Relaxed structures: amorphous La89Ti11 oxide

A learned potential made each cell by melting and quenching, and DFT then relaxed it at 0 K.

A cell of the glass, with its volume free (La34O59Ti4), relaxed in r2SCAN+rVV10:
97
Lattice="11.6776 0 0 0 11.6776 0 0 0 11.6776" pbc="T T T"
Ti 10.708 0.208 0.347
O 10.197 4.329 0.443
La 6.125 6.641 0.375
O 0.706 1.002 0.46
O 4.212 8.7 0.827
La 0.689 3.473 0.855
La 9.837 6.617 1.048
La 4.349 3.444 1.218
O 11.078 10.321 1.157
La 2.205 7.005 1.412
O 6.308 2.17 1.512
O 9.712 1.099 1.562
La 8.417 3.191 1.663
O 7.857 5.561 1.823
O 4.489 5.893 1.812
O 6.835 8.375 1.897
La 8.55 10.06 1.855
O 6.284 10.929 1.857
La 2.143 11.003 1.91
Ti 5.239 9.305 2.22
O 3.359 1.367 2.252
O 2.285 4.399 2.355
O 0.083 6.526 2.395
O 1.74 8.894 2.7
O 9.423 8.104 2.895
O 11.617 2.938 3.069
O 4.096 10.514 3.237
La 5.487 0.828 3.543
O 5.171 8.096 3.74
La 2.208 2.611 3.816
O 1.079 0.204 3.923
O 8.353 2.552 3.901
La 7.548 7.054 3.944
La 11.426 8.734 3.867
O 9.145 10.903 3.938
O 4.522 3.29 4.029
La 4.241 5.702 4.106
La 11.331 5.037 4.223
La 10.281 1.236 4.27
O 9.236 5.797 5.017
O 6.233 5.423 5.278
La 4.382 9.46 5.445
O 6.083 11.088 5.401
O 3.575 0.859 5.525
O 0.125 6.932 5.467
Ti 1.99 11.647 5.518
O 2.045 4.451 5.585
O 10.52 3.285 5.769
La 8.123 3.865 5.842
O 10.436 9.201 5.944
O 3.933 7.131 6.006
O 1.954 9.887 5.966
La 8.25 10.424 6.127
O 7.681 7.996 6.331
La 4.399 3.196 6.458
O 9.9 0.302 6.786
O 1.002 0.769 6.756
La 1.867 6.757 6.91
La 9.846 7.213 7.036
O 6.454 2.516 7.12
La 0.633 3.171 7.229
La 5.805 6.895 7.447
La 11.648 10.289 7.511
O 5.071 9.28 7.788
O 4.879 4.813 8.018
O 8.498 5.011 8.132
La 5.215 0.101 8.161
O 2.775 2.725 8.21
O 0.456 8.106 8.43
O 7.456 11.352 8.375
O 0.638 5.26 8.479
O 9.542 9.267 8.539
La 9.402 0.854 8.998
O 2.817 6.87 9.151
O 2.999 11.044 9.19
O 11.346 2.521 9.277
La 6.631 3.625 9.274
La 3.245 4.534 9.712
La 7.447 9.281 9.654
La 10.159 4.455 9.756
O 5.945 7.461 9.841
La 1.768 1.128 9.862
O 5.457 1.707 9.857
Ti 1.004 6.797 9.931
La 3.809 9.015 9.942
O 11.378 11.387 9.928
O 8.388 2.583 10.42
O 10.793 6.681 10.368
O 5.64 10.527 10.403
La 10.781 9.124 10.549
O 5.312 4.602 11.035
O 1.395 8.233 11.1
O 8.968 11.217 11.116
O 1.5 5.515 11.232
O 2.654 2.887 11.274
La 6.683 0.632 11.433
O 8.751 8.365 11.506

A cell of the glass, with its volume free (La36O62Ti4), relaxed in r2SCAN+rVV10:
102
Lattice="12.1386 0 0 0 12.1386 0 0 0 12.1386" pbc="T T T"
La 8.614 3.613 0.222
O 5.034 6.974 0.197
O 8.996 10.171 0.818
La 6.616 8.518 0.942
O 9.315 1.411 1.045
O 0.568 0.176 1.081
La 4.46 11.582 1.463
O 6.577 4.42 1.558
O 6.303 0.682 1.815
O 1.114 3.825 1.761
O 2.039 9.513 1.881
O 3.293 2.156 1.974
O 12.12 7.01 1.956
O 9.412 4.282 2.261
O 5.252 9.608 2.454
La 5.49 2.636 2.732
Ti 0.815 8.438 2.711
O 7.922 7.892 2.905
Ti 2.246 3.286 3.156
La 11.362 5.008 3.239
La 9.328 9.778 3.174
La 1.045 11.857 3.243
La 9.09 1.827 3.314
La 7.717 5.536 3.381
O 11.815 9.754 3.356
O 3.215 11.539 3.506
O 3.8 4.117 3.84
O 8.589 11.813 4.048
O 1.674 1.821 4.243
O 7.437 3.244 4.188
O 1.658 7.939 4.234
La 3.877 9.338 4.154
O 1.191 4.495 4.358
O 10.693 2.899 4.568
O 9.695 5.816 4.705
O 5.315 1.465 4.954
O 9.823 9.277 5.292
La 2.793 5.925 5.385
La 6.927 11.889 5.694
La 3.366 0.539 5.785
O 4.805 10.703 5.8
O 1.612 10.94 5.904
O 7.138 5.492 6.036
O 4.232 7.753 6.04
La 12.019 9.295 5.955
La 0.481 2.953 6.072
La 5.82 3.373 6.143
La 9.184 3.881 6.244
La 8.794 7.531 6.204
O 4.265 4.898 6.841
O 7.93 1.759 6.91
O 11.224 4.616 7.082
O 1.564 5.042 7.166
O 10.791 7.454 7.311
O 1.246 7.806 7.361
O 7.922 10.684 7.352
O 2.139 2.049 7.457
La 3.263 9.576 7.516
O 11.305 1.575 7.647
Ti 0.056 6.136 7.589
La 5.559 6.65 7.698
O 11.458 10.614 7.943
O 3.519 11.851 8.093
La 9.56 12.114 8.182
O 5.235 2.67 8.331
O 7.663 7.605 8.256
La 1.043 0.098 8.417
O 9.022 4.228 8.545
La 3.046 3.964 8.761
O 4.888 8.693 8.912
La 7.439 2.638 9.26
O 11.955 6.092 9.33
La 6.981 9.805 9.313
La 11.224 3.302 9.444
La 12.093 8.678 9.407
O 1.871 10.044 9.516
O 6.791 0.153 9.606
O 4.256 5.847 9.697
La 4.566 0.808 9.837
La 8.987 6.306 9.837
O 9.511 1.672 10.197
O 9.152 10.74 10.243
O 0.358 1.142 10.422
O 1.073 4.013 10.651
O 7.323 4.945 10.681
La 3.696 7.792 10.746
O 3.741 2.901 10.823
O 10.537 7.757 11.036
O 8.01 8.401 11.045
O 1.46 7.801 11.221
O 10.327 4.706 11.256
Ti 9.594 9.368 11.42
O 11.477 10.199 11.357
O 6.665 2.311 11.494
O 3.153 0.041 11.654
La 5.316 4.635 11.651
La 10.815 0.299 11.751
La 0.169 5.913 11.781
La 1.565 10.464 11.847
O 5.876 10.484 11.846
La 7.485 0.147 11.946
La 1.884 2.245 12.081

A cell of the glass, with its volume free (La34O59Ti4), relaxed in r2SCAN+rVV10:
97
Lattice="11.576 0 0 0 11.576 0 0 0 11.576" pbc="T T T"
O 4.786 3.234 0.292
La 0.486 4.939 0.253
La 4.587 5.628 0.355
O 2.395 7.971 0.427
La 7.753 8.15 0.588
O 5.452 11.475 0.746
La 0.464 1.001 0.78
O 8.935 10.223 0.915
La 7.99 0.764 1.07
La 4.184 9.424 1.1
O 6.934 5.848 1.319
O 7.941 3.187 1.42
O 2.539 5.512 1.605
Ti 8.623 4.816 1.665
La 4.122 1.491 1.761
O 0.186 7.306 1.786
O 0.595 10.388 1.838
O 10.472 4.654 2.125
O 10.113 1.067 2.24
Ti 1.971 7.191 2.19
O 6.048 8.742 2.222
O 1.394 2.647 2.273
O 8.91 7.818 2.691
O 6.589 1.062 2.829
O 3.02 8.418 3.042
La 9.992 10.046 2.963
O 3.779 11.075 2.958
La 2.765 4.254 3.571
O 8.263 4.968 3.568
La 11.024 2.698 3.74
La 6.682 6.861 3.656
O 4.431 2.69 3.827
O 4.712 5.789 3.824
La 10.661 6.604 3.751
La 6.778 3.043 3.896
La 6.052 10.674 3.903
O 1.607 6.332 3.981
La 1.831 10.398 3.981
O 0.188 0.517 4.699
O 11.239 8.901 4.653
O 8.264 10.235 4.739
O 8.576 2.138 5.226
O 10.942 4.792 5.183
O 1.7 2.835 5.281
O 5.547 8.68 5.303
La 3.4 7.149 5.439
O 5.638 0.427 5.912
O 2.449 9.206 5.936
La 9.72 0.117 6
O 7.736 6.335 6.125
La 3.997 2.374 6.187
O 6.249 3.493 6.195
O 2.681 0.384 6.294
Ti 1.016 1.282 6.303
La 8.972 4.277 6.3
O 10.955 2.302 6.559
O 3.544 4.812 6.608
La 7.674 8.62 6.553
La 1.028 4.608 6.887
La 4.357 10.217 6.925
La 0.284 8.853 6.975
O 1.475 6.871 7.31
O 0.243 11.386 7.327
La 6.978 1.675 7.512
La 5.791 5.416 7.601
O 9.589 9.363 7.572
O 4.642 7.694 7.953
O 9.031 0.735 8.067
O 1.604 2.251 8.078
O 6.478 9.981 8.103
O 10.625 4.596 8.175
O 7.88 3.821 8.468
O 4.803 1.855 8.555
La 10.709 2.29 8.923
O 7.209 7.303 8.921
La 1.737 11.347 9.192
Ti 5.86 8.432 9.318
O 1.068 9.161 9.305
O 3.818 10.092 9.263
La 9.602 6.341 9.411
La 2.588 7.347 9.453
La 8.935 10.476 9.604
O 5.327 4.828 9.724
La 3.151 3.044 9.919
La 5.354 0.06 10.126
O 7.467 1.281 10.347
O 2.603 5.184 10.445
O 0.112 6.657 10.37
O 11.125 11.539 10.386
O 9.519 8.386 10.526
La 7.075 3.647 10.638
O 6.728 9.643 10.594
O 0.451 2.878 10.778
O 4.954 7.693 10.81
O 2.818 0.886 11.123
O 9.042 5.169 11.33
La 0.043 8.821 11.469
